Relaxed structures from a DFT study of Ru at the coincidence interface of Rh(111) with Ti-terminated TiN(111)

They can include metastable forms and reference structures, such as a clean host or a free molecule. Learned potentials proposed many of the starting structures, and made any amorphous part.

A periodic cell (N39Rh95RuTi52), relaxed in r2SCAN with the first 42 atoms held:
187
Lattice="10.7495 0 0 -5.3747 9.3093 0 5.3747 -3.1031 22.6404" pbc="T T T"
N -0.007 6.211 18.443
N 8.236 -2.382 18.465
N 11.131 -1.672 18.489
N 14.062 -0.972 18.465
N 6.213 -0.243 18.474
N 9.096 0.505 18.489
N 11.999 1.18 18.489
N 4.157 1.887 18.52
N 7.029 2.67 18.52
N 9.928 3.368 18.465
N 2.043 4.051 18.474
N 4.915 4.766 18.52
N 7.847 5.515 18.474
Ti 10.742 0.004 19.644
Ti 12.8 -2.107 19.669
Ti 4.987 -1.451 19.657
Ti 7.885 -0.723 19.669
Ti 2.906 0.68 19.663
Ti 5.868 1.402 19.665
Ti 8.7 2.19 19.663
Ti 11.541 2.843 19.669
Ti 3.639 3.527 19.665
Ti 6.594 4.395 19.665
Ti 9.505 5.058 19.657
Ti 1.61 5.716 19.657
Ti 4.495 6.453 19.663
Rh 3.951 -0.752 21.787
Rh 6.628 -0.761 21.791
Rh 9.431 -0.79 21.755
Rh 12.085 -0.733 21.755
Rh 8.003 1.464 21.804
Rh 10.709 1.537 21.755
Rh 2.626 1.647 21.804
Rh 9.418 3.81 21.787
Rh 1.387 3.95 21.791
Rh 8.087 6.134 21.791
Rh -0.007 6.211 21.763
Rh 5.473 6.212 21.804
Rh 2.733 6.264 21.787
Rh 5.28 1.582 21.918
Rh 6.732 3.795 21.918
Rh 4.089 3.946 21.918
Rh -0.029 1.545 1.423
Rh 8.063 1.538 1.41
Rh 2.663 1.562 1.408
Rh 5.388 1.557 1.403
Rh -1.39 3.88 1.446
Rh 1.298 3.862 1.44
Rh 4.015 3.867 1.403
Rh 6.704 3.902 1.407
Rh 2.706 6.18 1.447
Rh 5.383 6.227 1.411
Rh -2.693 6.258 1.438
Rh 1.378 8.516 1.439
Rh 4.048 8.524 1.424
Rh -4.035 8.566 1.423
Rh -1.333 8.577 1.446
Rh -0.006 6.212 1.482
Rh 1.337 0.791 3.608
Rh 4.03 0.798 3.614
Rh 6.714 0.782 3.606
Rh 9.397 0.775 3.615
Rh -0.021 3.101 3.62
Rh 2.68 3.107 3.612
Rh 5.369 3.11 3.607
Rh 8.041 3.104 3.615
Rh -1.36 5.44 3.626
Rh 1.343 5.426 3.627
Rh 4.037 5.425 3.609
Rh 6.71 5.441 3.612
Rh -2.691 7.784 3.62
Rh 0.004 7.774 3.627
Rh 2.697 7.754 3.621
Rh 5.377 7.765 3.615
Rh 2.682 0.01 5.806
Rh 5.389 0.015 5.801
Rh 8.079 0.009 5.816
Rh 10.738 0.004 5.825
Rh 1.333 2.318 5.805
Rh 4.029 2.328 5.806
Rh 6.716 2.34 5.805
Rh 9.397 2.341 5.806
Rh 2.681 4.645 5.799
Rh -0.012 4.653 5.794
Rh 5.359 4.665 5.805
Rh 8.04 4.672 5.801
Rh -1.352 7.003 5.794
Rh 1.345 6.984 5.791
Rh 4.027 6.997 5.822
Rh 6.707 6.998 5.801
Rh -0.005 6.215 7.936
Rh 6.77 -0.763 7.977
Ru 9.408 -0.786 7.995
Rh 12.084 -0.753 8.012
Rh 4.065 -0.745 7.979
Rh 10.716 1.545 8.014
Rh 2.699 1.553 8.007
Rh 5.394 1.57 7.996
Rh 8.056 1.566 8.01
Rh 1.321 3.849 7.972
Rh 4.023 3.863 7.995
Rh 6.69 3.901 7.995
Rh 9.36 3.908 7.979
Rh 2.688 6.181 7.979
Rh 5.349 6.215 8.01
Rh 8.032 6.246 7.972
Rh 1.276 5.381 10.135
Rh -1.367 5.529 10.143
Rh 0.081 7.743 10.139
Rh 2.735 7.679 10.236
Rh 9.403 0.748 10.283
Rh 1.307 0.805 10.307
Rh 4.107 0.773 10.265
Rh 6.786 0.768 10.276
Rh -0.109 3.112 10.251
Rh 2.629 3.06 10.266
Rh 5.37 3.112 10.294
Rh 8.027 3.188 10.264
Rh 3.976 5.374 10.271
Rh 6.694 5.513 10.27
Rh 5.401 7.788 10.284
Rh -2.644 7.857 10.252
Ti 4.868 -1.395 12.393
Ti 7.827 -0.669 12.394
Ti 10.74 0.003 12.413
Ti 2.85 0.73 12.389
Ti 5.747 1.46 12.404
Ti 8.679 2.118 12.388
Ti 0.862 2.863 12.395
Ti 3.749 3.601 12.401
Ti 6.604 4.262 12.402
Ti 9.513 4.924 12.392
Ti 1.718 5.788 12.394
Ti 4.568 6.473 12.389
Ti 7.41 7.128 12.396
N 0.444 4.551 13.537
N -1.671 6.648 13.539
N 1.203 7.43 13.536
N 9.484 -1.171 13.566
N 12.388 -0.497 13.567
N 4.521 0.25 13.583
N 7.42 0.98 13.592
N 10.351 1.68 13.566
N 2.498 2.391 13.591
N 5.366 3.107 13.615
N 8.261 3.802 13.584
N 3.316 5.267 13.583
N 6.181 5.949 13.592
Ti -0.009 6.21 14.742
Ti 11.143 -1.674 14.789
Ti 3.288 -0.961 14.774
Ti 6.187 -0.229 14.771
Ti 9.088 0.495 14.789
Ti 11.992 1.189 14.789
Ti 4.132 1.907 14.786
Ti 7.022 2.638 14.786
Ti 9.927 3.342 14.773
Ti 2.069 4.064 14.771
Ti 4.945 4.775 14.785
Ti 7.844 5.483 14.772
Ti 2.883 6.94 14.773
N 12.802 -2.153 16.023
N 4.951 -1.431 16.013
N 7.843 -0.702 16.023
N 10.742 0.004 16.028
N 2.891 0.71 16.033
N 5.783 1.439 16.045
N 8.682 2.161 16.033
N 11.58 2.867 16.023
N 3.714 3.581 16.045
N 6.604 4.301 16.045
N 9.505 5.016 16.013
N 1.645 5.737 16.012
N 4.528 6.45 16.033
Ti 6.601 -1.899 17.272
Ti 9.491 -1.181 17.266
Ti 12.395 -0.487 17.267
Ti 4.547 0.235 17.286
Ti 7.445 0.969 17.284
Ti 10.34 1.682 17.267
Ti 2.477 2.377 17.283
Ti 5.368 3.108 17.315
Ti 8.265 3.834 17.286
Ti 0.414 4.542 17.272
Ti 3.29 5.253 17.286
Ti 6.181 5.975 17.283
Ti 9.086 6.679 17.272

A periodic cell (N39Rh95RuTi52), relaxed in r2SCAN with the first 42 atoms held:
187
Lattice="10.7495 0 0 -5.3747 9.3093 0 5.3747 -3.1031 22.6404" pbc="T T T"
N -0.007 6.211 18.443
N 8.236 -2.382 18.465
N 11.131 -1.672 18.489
N 14.062 -0.972 18.465
N 6.213 -0.243 18.474
N 9.096 0.505 18.489
N 11.999 1.18 18.489
N 4.157 1.887 18.52
N 7.029 2.67 18.52
N 9.928 3.368 18.465
N 2.043 4.051 18.474
N 4.915 4.766 18.52
N 7.847 5.515 18.474
Ti 10.742 0.004 19.644
Ti 12.8 -2.107 19.669
Ti 4.987 -1.451 19.657
Ti 7.885 -0.723 19.669
Ti 2.906 0.68 19.663
Ti 5.868 1.402 19.665
Ti 8.7 2.19 19.663
Ti 11.541 2.843 19.669
Ti 3.639 3.527 19.665
Ti 6.594 4.395 19.665
Ti 9.505 5.058 19.657
Ti 1.61 5.716 19.657
Ti 4.495 6.453 19.663
Rh 3.951 -0.752 21.787
Rh 6.628 -0.761 21.791
Rh 9.431 -0.79 21.755
Rh 12.085 -0.733 21.755
Rh 8.003 1.464 21.804
Rh 10.709 1.537 21.755
Rh 2.626 1.647 21.804
Rh 9.418 3.81 21.787
Rh 1.387 3.95 21.791
Rh 8.087 6.134 21.791
Rh -0.007 6.211 21.763
Rh 5.473 6.212 21.804
Rh 2.733 6.264 21.787
Rh 5.28 1.582 21.918
Rh 6.732 3.795 21.918
Rh 4.089 3.946 21.918
Rh -0.031 1.547 1.419
Rh 8.062 1.54 1.405
Rh 2.661 1.563 1.41
Rh 5.387 1.558 1.406
Rh -1.392 3.88 1.443
Rh 1.296 3.863 1.44
Rh 4.014 3.87 1.407
Rh 6.702 3.902 1.407
Rh 2.705 6.18 1.447
Rh 5.381 6.228 1.411
Rh -2.694 6.259 1.438
Rh 1.377 8.518 1.44
Rh 4.046 8.525 1.424
Rh -4.036 8.567 1.423
Rh -1.335 8.579 1.445
Rh -0.006 6.213 1.481
Rh 1.33 0.793 3.607
Rh 4.028 0.798 3.613
Rh 6.714 0.783 3.607
Rh 9.393 0.778 3.613
Rh -0.025 3.104 3.619
Rh 2.676 3.108 3.613
Rh 5.368 3.11 3.607
Rh 8.04 3.107 3.615
Rh -1.364 5.44 3.62
Rh 1.337 5.427 3.627
Rh 4.035 5.429 3.615
Rh 6.711 5.443 3.613
Rh -2.693 7.785 3.62
Rh 0 7.775 3.627
Rh 2.693 7.756 3.621
Rh 5.376 7.768 3.615
Rh 2.686 0.008 5.816
Rh 5.371 0.011 5.816
Rh 8.066 0.015 5.803
Rh 10.743 0.011 5.811
Rh 1.331 2.321 5.804
Rh 4.025 2.334 5.802
Rh 6.713 2.342 5.805
Rh 9.394 2.34 5.809
Rh 2.675 4.645 5.801
Rh -0.019 4.659 5.793
Rh 5.36 4.662 5.806
Rh 8.04 4.677 5.8
Rh -1.357 7.012 5.803
Rh 1.35 6.985 5.79
Rh 4.024 6.99 5.809
Rh 6.696 6.999 5.803
Rh -0.017 6.23 7.937
Rh 6.738 -0.76 7.968
Rh 9.406 -0.781 8.011
Ru 4.066 -0.739 7.965
Rh 12.108 -0.746 8.012
Rh 2.707 1.545 8.008
Rh 5.383 1.561 7.995
Rh 8.046 1.581 8.009
Rh 10.724 1.563 8.011
Rh 1.319 3.853 7.974
Rh 4.02 3.861 7.995
Rh 6.689 3.905 7.996
Rh 9.358 3.916 7.981
Rh 2.678 6.171 7.978
Rh 5.355 6.203 8.007
Rh 8.038 6.264 7.976
Rh 1.269 5.387 10.138
Rh 0.072 7.75 10.123
Rh -1.373 5.534 10.153
Rh 2.728 7.68 10.246
Rh -2.647 7.863 10.244
Rh 9.397 0.75 10.299
Rh 1.302 0.808 10.306
Rh 4.098 0.78 10.251
Rh 6.782 0.766 10.274
Rh -0.111 3.116 10.252
Rh 2.626 3.063 10.268
Rh 5.366 3.112 10.293
Rh 8.022 3.192 10.265
Rh 3.974 5.378 10.263
Rh 6.69 5.514 10.269
Rh 5.398 7.789 10.299
Ti 4.866 -1.397 12.392
Ti 7.83 -0.673 12.394
Ti 10.741 0.001 12.413
Ti 2.849 0.728 12.389
Ti 5.75 1.459 12.401
Ti 8.682 2.114 12.387
Ti 0.863 2.862 12.395
Ti 3.751 3.6 12.4
Ti 6.606 4.259 12.402
Ti 9.515 4.921 12.396
Ti 1.722 5.786 12.394
Ti 4.569 6.472 12.389
Ti 7.41 7.124 12.396
N 0.446 4.549 13.538
N -1.67 6.647 13.538
N 1.203 7.428 13.534
N 9.485 -1.173 13.567
N 12.389 -0.498 13.566
N 4.523 0.249 13.579
N 7.421 0.979 13.592
N 10.353 1.679 13.567
N 2.499 2.39 13.591
N 5.368 3.106 13.614
N 8.262 3.8 13.585
N 3.318 5.265 13.584
N 6.183 5.949 13.592
Ti -0.008 6.209 14.743
Ti 11.144 -1.674 14.79
Ti 3.29 -0.962 14.774
Ti 6.187 -0.229 14.77
Ti 9.089 0.494 14.79
Ti 11.993 1.189 14.79
Ti 4.133 1.906 14.784
Ti 7.023 2.637 14.786
Ti 9.928 3.341 14.775
Ti 2.07 4.063 14.771
Ti 4.946 4.775 14.785
Ti 7.845 5.483 14.773
Ti 2.883 6.94 14.773
N 12.802 -2.154 16.023
N 4.952 -1.432 16.013
N 7.843 -0.702 16.023
N 10.742 0.004 16.028
N 2.892 0.709 16.033
N 5.783 1.438 16.044
N 8.682 2.161 16.034
N 11.581 2.867 16.024
N 3.716 3.58 16.044
N 6.604 4.301 16.045
N 9.506 5.015 16.013
N 1.646 5.736 16.012
N 4.529 6.45 16.033
Ti 6.602 -1.899 17.273
Ti 9.491 -1.182 17.266
Ti 12.396 -0.487 17.267
Ti 4.547 0.235 17.285
Ti 7.445 0.969 17.283
Ti 10.34 1.682 17.267
Ti 2.477 2.377 17.284
Ti 5.368 3.107 17.315
Ti 8.265 3.834 17.286
Ti 0.415 4.542 17.272
Ti 3.291 5.253 17.286
Ti 6.182 5.975 17.284
Ti 9.086 6.679 17.272

A periodic cell (N39Rh95RuTi52), relaxed in r2SCAN with the first 42 atoms held:
187
Lattice="10.7495 0 0 -5.3747 9.3093 0 5.3747 -3.1031 22.6404" pbc="T T T"
N -0.007 6.211 18.443
N 8.236 -2.382 18.465
N 11.131 -1.672 18.489
N 14.062 -0.972 18.465
N 6.213 -0.243 18.474
N 9.096 0.505 18.489
N 11.999 1.18 18.489
N 4.157 1.887 18.52
N 7.029 2.67 18.52
N 9.928 3.368 18.465
N 2.043 4.051 18.474
N 4.915 4.766 18.52
N 7.847 5.515 18.474
Ti 10.742 0.004 19.644
Ti 12.8 -2.107 19.669
Ti 4.987 -1.451 19.657
Ti 7.885 -0.723 19.669
Ti 2.906 0.68 19.663
Ti 5.868 1.402 19.665
Ti 8.7 2.19 19.663
Ti 11.541 2.843 19.669
Ti 3.639 3.527 19.665
Ti 6.594 4.395 19.665
Ti 9.505 5.058 19.657
Ti 1.61 5.716 19.657
Ti 4.495 6.453 19.663
Rh 3.951 -0.752 21.787
Rh 6.628 -0.761 21.791
Rh 9.431 -0.79 21.755
Rh 12.085 -0.733 21.755
Rh 8.003 1.464 21.804
Rh 10.709 1.537 21.755
Rh 2.626 1.647 21.804
Rh 9.418 3.81 21.787
Rh 1.387 3.95 21.791
Rh 8.087 6.134 21.791
Rh -0.007 6.211 21.763
Rh 5.473 6.212 21.804
Rh 2.733 6.264 21.787
Rh 5.28 1.582 21.918
Rh 6.732 3.795 21.918
Rh 4.089 3.946 21.918
Rh -0.032 1.545 1.421
Rh 8.059 1.538 1.409
Rh 2.659 1.562 1.411
Rh 5.385 1.557 1.406
Rh -1.393 3.88 1.446
Rh 1.296 3.862 1.438
Rh 4.013 3.868 1.407
Rh 6.7 3.902 1.405
Rh 2.703 6.179 1.447
Rh 5.379 6.227 1.41
Rh -2.696 6.258 1.438
Rh 1.375 8.517 1.439
Rh 4.044 8.524 1.423
Rh -4.038 8.566 1.423
Rh -1.337 8.577 1.445
Rh -0.007 6.213 1.48
Rh 1.329 0.79 3.613
Rh 4.025 0.797 3.613
Rh 6.711 0.781 3.612
Rh 9.392 0.776 3.614
Rh -0.029 3.103 3.615
Rh 2.674 3.107 3.613
Rh 5.364 3.11 3.607
Rh 8.037 3.106 3.611
Rh -1.367 5.439 3.621
Rh 1.335 5.426 3.626
Rh 4.031 5.427 3.615
Rh 6.706 5.441 3.612
Rh -2.696 7.783 3.619
Rh -0.002 7.772 3.626
Rh 2.691 7.753 3.62
Rh 5.372 7.765 3.614
Rh 2.677 0.011 5.807
Rh 5.378 0.014 5.798
Rh 8.064 0.013 5.803
Rh 10.738 0.009 5.813
Rh 1.324 2.323 5.8
Rh 4.021 2.328 5.804
Rh 6.71 2.342 5.803
Rh 9.389 2.338 5.807
Rh 2.672 4.643 5.799
Rh -0.022 4.654 5.792
Rh 5.355 4.661 5.804
Rh 8.035 4.673 5.798
Rh -1.359 6.997 5.787
Rh 1.341 6.986 5.793
Rh 4.02 6.986 5.808
Rh 6.696 7 5.804
Rh -0.017 6.217 7.938
Rh 6.75 -0.765 7.969
Rh 9.401 -0.783 8.014
Rh 12.085 -0.753 8.009
Rh 4.055 -0.738 7.987
Rh 2.699 1.555 8.017
Rh 5.383 1.572 8.002
Rh 8.041 1.579 8.01
Rh 10.718 1.561 8.012
Rh 1.316 3.849 7.975
Rh 4.016 3.866 7.994
Rh 6.684 3.904 7.996
Rh 9.352 3.912 7.981
Rh 2.672 6.169 7.981
Rh 5.348 6.199 8.009
Rh 8.024 6.249 7.973
Rh 1.26 5.381 10.142
Rh -1.383 5.532 10.147
Rh 0.061 7.757 10.133
Ru 4.079 0.779 10.193
Rh 9.387 0.748 10.3
Rh 1.297 0.807 10.301
Rh 6.755 0.766 10.273
Rh -0.119 3.112 10.254
Rh 2.625 3.051 10.273
Rh 5.357 3.104 10.297
Rh 8.015 3.189 10.267
Rh 3.965 5.375 10.266
Rh 6.681 5.512 10.271
Rh 2.722 7.679 10.25
Rh 5.39 7.788 10.301
Rh -2.644 7.873 10.262
Ti 4.87 -1.393 12.393
Ti 7.832 -0.671 12.396
Ti 10.746 0.001 12.412
Ti 2.868 0.731 12.381
Ti 5.742 1.458 12.404
Ti 8.686 2.114 12.387
Ti 0.866 2.865 12.393
Ti 3.752 3.599 12.403
Ti 6.606 4.26 12.401
Ti 9.517 4.922 12.393
Ti 1.724 5.789 12.393
Ti 4.572 6.473 12.389
Ti 7.412 7.127 12.399
N 0.447 4.551 13.538
N -1.668 6.648 13.538
N 1.206 7.43 13.536
N 9.488 -1.173 13.566
N 12.392 -0.499 13.566
N 4.523 0.25 13.589
N 7.423 0.98 13.592
N 10.356 1.679 13.565
N 2.5 2.392 13.592
N 5.369 3.107 13.616
N 8.264 3.802 13.583
N 3.319 5.266 13.584
N 6.183 5.948 13.593
Ti -0.007 6.209 14.743
Ti 11.144 -1.675 14.79
Ti 3.29 -0.961 14.775
Ti 6.19 -0.228 14.772
Ti 9.092 0.495 14.789
Ti 11.997 1.188 14.787
Ti 4.134 1.907 14.787
Ti 7.025 2.638 14.786
Ti 9.93 3.341 14.774
Ti 2.07 4.065 14.772
Ti 4.946 4.775 14.786
Ti 7.846 5.483 14.773
Ti 2.886 6.94 14.774
N 12.803 -2.153 16.024
N 4.952 -1.431 16.013
N 7.844 -0.702 16.023
N 10.744 0.004 16.028
N 2.893 0.71 16.034
N 5.785 1.439 16.045
N 8.683 2.161 16.033
N 11.582 2.867 16.023
N 3.716 3.581 16.045
N 6.605 4.301 16.045
N 9.507 5.016 16.013
N 1.646 5.736 16.013
N 4.53 6.45 16.034
Ti 6.602 -1.9 17.273
Ti 9.491 -1.181 17.266
Ti 12.395 -0.487 17.267
Ti 4.548 0.235 17.286
Ti 7.446 0.969 17.284
Ti 10.341 1.682 17.267
Ti 2.477 2.377 17.283
Ti 5.369 3.107 17.315
Ti 8.265 3.834 17.285
Ti 0.415 4.542 17.273
Ti 3.291 5.253 17.286
Ti 6.182 5.975 17.283
Ti 9.087 6.679 17.272

A slab (N39Rh96RuTi52, net moment 7.8 μB), relaxed in r2SCAN with the first 42 atoms held:
188
Lattice="10.7495 0 0 -5.3747 9.3093 0 0 0 33.36" pbc="T T F"
N -0.822 3.368 12.535
N 2.042 4.051 12.544
N -2.903 5.515 12.544
N -0.008 6.21 12.513
N 2.861 6.926 12.535
N -2.062 8.337 12.535
N 0.837 9.066 12.544
N 9.095 0.505 12.559
N 1.25 1.18 12.559
N 4.157 1.887 12.59
N 7.029 2.67 12.59
N 4.915 4.766 12.59
N 5.756 7.637 12.559
Ti 10.742 0.004 13.714
Ti 2.906 0.68 13.732
Ti 5.868 1.401 13.734
Ti 8.7 2.19 13.732
Ti 0.792 2.842 13.739
Ti 3.639 3.526 13.734
Ti 6.594 4.394 13.734
Ti -1.244 5.057 13.727
Ti 1.609 5.716 13.727
Ti 4.495 6.453 13.732
Ti -3.324 7.202 13.739
Ti -0.388 7.858 13.727
Ti 2.509 8.586 13.739
Rh -0.04 1.537 15.825
Rh -0.008 6.21 15.833
Rh 4.056 8.519 15.825
Rh -4.039 8.576 15.825
Rh 8.003 1.464 15.874
Rh 2.625 1.646 15.874
Rh -1.332 3.81 15.857
Rh 1.386 3.95 15.861
Rh -2.662 6.133 15.861
Rh 5.472 6.212 15.874
Rh 2.733 6.264 15.857
Rh 1.253 8.548 15.861
Rh -1.425 8.557 15.857
Rh 5.28 1.582 15.988
Rh 6.731 3.795 15.988
Rh 4.089 3.945 15.988
Ru 7.017 2.63 4.732
Ti 10.722 0.018 6.497
Ti 2.907 0.732 6.501
Ti 5.842 1.499 6.479
Ti 8.588 2.176 6.475
Ti 0.809 2.871 6.503
Ti 3.727 3.583 6.496
Ti 6.628 4.215 6.478
Ti -1.258 5.004 6.491
Ti 1.646 5.734 6.499
Ti 4.542 6.439 6.505
Ti -3.32 7.142 6.5
Ti -0.415 7.89 6.503
Ti 2.467 8.613 6.49
N 4.531 0.23 7.628
N -0.403 1.675 7.625
N 2.478 2.394 7.62
N 0.406 4.54 7.623
N 3.299 5.254 7.627
N 6.182 5.986 7.627
N -1.662 6.683 7.617
N 1.234 7.406 7.622
N 4.12 8.122 7.617
N -3.729 8.835 7.604
N 7.434 0.96 7.667
N 5.365 3.109 7.67
N 8.262 3.825 7.667
Ti 9.103 0.486 8.841
Ti 1.252 1.193 8.834
Ti -0.823 3.339 8.844
Ti 2.061 4.056 8.836
Ti -2.914 5.509 8.842
Ti -0.011 6.21 8.832
Ti 2.887 6.928 8.836
Ti 5.772 7.659 8.834
Ti -2.085 8.346 8.835
Ti 0.809 9.069 8.843
Ti 4.124 1.901 8.851
Ti 7.019 2.634 8.902
Ti 4.952 4.792 8.851
N -0.005 0.007 10.095
N 2.89 0.712 10.097
N 5.778 1.436 10.114
N 8.682 2.156 10.106
N 0.83 2.865 10.091
N 3.717 3.581 10.102
N 6.601 4.308 10.114
N -1.25 5.015 10.084
N 1.646 5.733 10.085
N 4.532 6.454 10.095
N -3.325 7.163 10.092
N -0.425 7.878 10.086
N 2.471 8.606 10.089
Ti -0.414 1.679 11.337
Ti 4.115 8.124 11.342
Ti -3.729 8.826 11.34
Ti 4.551 0.24 11.355
Ti 7.446 0.968 11.359
Ti 2.476 2.377 11.359
Ti 5.365 3.108 11.386
Ti 8.262 3.837 11.36
Ti 0.413 4.541 11.351
Ti 3.288 5.248 11.36
Ti 6.179 5.976 11.354
Ti -1.663 6.682 11.351
Ti 1.23 7.41 11.351
Rh 1.328 0.796 18.114
Rh 6.672 0.759 18.148
Rh 9.39 0.765 18.114
Rh 0.009 3.123 18.119
Rh 2.682 3.153 18.148
Rh -1.328 5.418 18.137
Rh 6.751 5.411 18.148
Rh 1.34 5.462 18.137
Rh -2.689 7.74 18.119
Rh -0.032 7.752 18.137
Rh 2.66 7.769 18.119
Rh 5.386 7.762 18.114
Rh 3.984 0.775 18.155
Rh 5.368 3.107 18.191
Rh 8.081 3.075 18.154
Rh 4.04 5.473 18.155
Rh 2.666 -0.001 20.32
Rh 5.35 0.003 20.332
Rh 8.053 0.006 20.318
Rh 10.743 0.004 20.309
Rh -1.338 2.32 20.32
Rh 1.341 2.333 20.318
Rh 4.016 2.335 20.34
Rh 6.713 2.322 20.34
Rh 8.067 4.643 20.332
Rh 0.004 4.656 20.323
Rh 2.689 4.676 20.331
Rh 5.376 4.664 20.34
Rh -1.357 6.979 20.323
Rh 1.335 6.996 20.323
Rh 4.028 7.002 20.32
Rh 6.712 6.982 20.319
Rh -0.002 1.553 22.526
Rh 2.679 1.552 22.529
Rh 5.369 1.553 22.532
Rh 8.063 1.553 22.529
Rh -1.343 3.88 22.524
Rh 1.34 3.883 22.523
Rh 4.026 3.885 22.532
Rh 6.717 3.882 22.532
Rh -2.691 6.209 22.524
Rh -0.004 6.21 22.52
Rh 2.683 6.215 22.524
Rh 5.371 6.215 22.529
Rh -4.038 8.537 22.526
Rh -1.352 8.535 22.524
Rh 1.339 8.538 22.523
Rh 4.028 8.54 22.526
Rh 1.337 0.779 24.71
Rh 4.023 0.779 24.706
Rh 6.712 0.779 24.705
Rh 9.401 0.78 24.71
Rh -0.004 3.107 24.706
Rh 2.68 3.107 24.706
Rh 5.369 3.107 24.707
Rh 8.058 3.106 24.706
Rh -1.349 5.433 24.703
Rh 1.338 5.436 24.703
Rh 4.025 5.437 24.706
Rh 6.713 5.435 24.706
Rh -2.695 7.76 24.706
Rh -0.008 7.761 24.703
Rh 2.68 7.764 24.706
Rh 5.368 7.763 24.71
Rh -0.002 0.004 26.864
Rh 2.686 0.002 26.862
Rh 5.372 0.003 26.859
Rh 8.059 0.006 26.862
Rh -1.344 2.332 26.862
Rh 1.344 2.331 26.862
Rh 4.03 2.33 26.861
Rh 6.717 2.332 26.861
Rh -2.689 4.658 26.859
Rh 0 4.659 26.858
Rh 2.685 4.659 26.859
Rh 5.372 4.659 26.861
Rh -1.346 6.985 26.858
Rh 1.341 6.987 26.858
Rh 4.028 6.987 26.862
Rh 6.715 6.984 26.862
